Relaxed crystal structures

YbPd3B (Pm-3m), relaxed in r2SCAN+rVV10:
{"group": "Pm-3m", "cell": {"a": 4.256}, "sites": [["Yb", "1a", 0, 0, 0], ["Pd", "3c", 0, 0.5, 0.5], ["B", "1b", 0.5, 0.5, 0.5]]}

CaPd3B (Pm-3m), no spin, relaxed in r2SCAN+rVV10:
{"group": "Pm-3m", "cell": {"a": 4.255}, "sites": [["Ca", "1a", 0, 0, 0], ["Pd", "3c", 0, 0.5, 0.5], ["B", "1b", 0.5, 0.5, 0.5]]}

ZrRh3B (Pm-3m), relaxed in r2SCAN+rVV10:
{"group": "Pm-3m", "cell": {"a": 4.099}, "sites": [["Zr", "1a", 0, 0, 0], ["Rh", "3c", 0, 0.5, 0.5], ["B", "1b", 0.5, 0.5, 0.5]]}

BaTiO3 (Pm-3m), no spin, relaxed in r2SCAN+rVV10:
{"group": "Pm-3m", "cell": {"a": 3.983}, "sites": [["Ba", "1a", 0, 0, 0], ["Ti", "1b", 0.5, 0.5, 0.5], ["O", "3c", 0, 0.5, 0.5]]}

Yb3SnO (Pm-3m), relaxed in r2SCAN+rVV10:
{"group": "Pm-3m", "cell": {"a": 4.73}, "sites": [["Yb", "3c", 0, 0.5, 0.5], ["Sn", "1a", 0, 0, 0], ["O", "1b", 0.5, 0.5, 0.5]]}

Ca3SnO (Pm-3m), no spin, relaxed in r2SCAN+rVV10:
{"group": "Pm-3m", "cell": {"a": 4.799}, "sites": [["Ca", "3c", 0, 0.5, 0.5], ["Sn", "1a", 0, 0, 0], ["O", "1b", 0.5, 0.5, 0.5]]}

LaTiO3 (Pm-3m), relaxed in r2SCAN+rVV10:
{"group": "Pm-3m", "cell": {"a": 3.922}, "sites": [["La", "1a", 0, 0, 0], ["Ti", "1b", 0.5, 0.5, 0.5], ["O", "3c", 0, 0.5, 0.5]]}

CeRh3B (Pm-3m), relaxed in r2SCAN+rVV10:
{"group": "Pm-3m", "cell": {"a": 4.194}, "sites": [["Ce", "1a", 0, 0, 0], ["Rh", "3c", 0, 0.5, 0.5], ["B", "1b", 0.5, 0.5, 0.5]]}

LuRh3B (Pm-3m), relaxed in r2SCAN+rVV10:
{"group": "Pm-3m", "cell": {"a": 4.129}, "sites": [["Lu", "1a", 0, 0, 0], ["Rh", "3c", 0, 0.5, 0.5], ["B", "1b", 0.5, 0.5, 0.5]]}
